Relaxed point defects in BiAgOS (P4/nmm)

Each is one defect in a periodic cell, named by the atoms that it adds and removes. Nearby atoms may have rearranged, and its site needn't be the most stable one. Unless it was free, the lattice is the bulk crystal's, which may come from another functional.

One Bi vacancy (Ag16Bi15O16S16, net moment 2.3 μB), relaxed in r2SCAN:
63
Lattice="-7.8817 -7.8817 0 7.8817 -7.8817 0 0 7.8817 9.2011" pbc="T T T"
O -1.011 -10.803 0.041
O 2.982 -10.803 0.041
O -2.945 -8.878 0.041
O 4.915 -8.878 0.041
O -1.016 -6.896 0.005
O 2.987 -6.896 0.005
O -2.945 -4.915 0.041
O 4.915 -4.915 0.041
O -1.011 -2.99 0.041
O 2.982 -2.99 0.041
Bi -2.956 -10.837 1.241
Bi -2.944 -6.896 1.19
Bi 4.914 -6.896 1.19
Bi -2.956 -2.956 1.241
Bi 0.985 -10.861 1.258
Bi 0.985 -6.896 1.307
Bi 0.985 -2.932 1.258
S -0.924 -8.8 2.798
S 2.894 -8.8 2.798
S -0.924 -4.992 2.798
S 2.894 -4.992 2.798
S -4.951 -4.598 2.882
S 6.921 -4.598 2.882
S -0.961 -1.313 2.882
S 2.931 -1.313 2.882
Ag -5.433 -6.896 3.296
Ag -0.478 0.985 3.296
Ag -1.412 -6.896 4.4
Ag 3.382 -6.896 4.4
Ag 0.985 -8.433 4.621
Ag 0.985 -5.36 4.621
Ag -0.988 -10.463 4.698
Ag -0.988 -3.33 4.698
Ag 2.958 -3.33 4.698
Ag -4.923 -2.581 4.698
Ag 0.985 -0.915 4.802
Ag 0.985 2.886 4.802
Ag -3.547 -5.106 4.859
Ag 5.518 -5.106 4.859
Ag -2.364 -0.805 4.859
Ag 4.335 -0.805 4.859
S -2.956 -2.956 6.305
S 4.926 -2.956 6.305
S -2.888 -6.896 6.422
S -6.896 -2.986 6.358
S 0.985 -2.925 6.358
S -3.023 0.985 6.422
S 0.985 0.985 6.428
S 0.985 -6.896 6.638
Bi -0.966 -1.009 8.018
Bi 2.936 -1.009 8.018
Bi -0.966 2.98 8.018
Bi 2.936 2.98 8.018
Bi -0.89 -5.029 8.064
Bi 2.861 -5.029 8.064
Bi -5.021 -0.882 8.064
Bi 6.991 -0.882 8.064
O 0.985 -4.766 9.184
O 0.985 -0.967 9.186
O -4.797 0.985 9.2
O 6.767 0.985 9.2
O 0.985 2.937 9.186
O 0.985 6.736 9.184
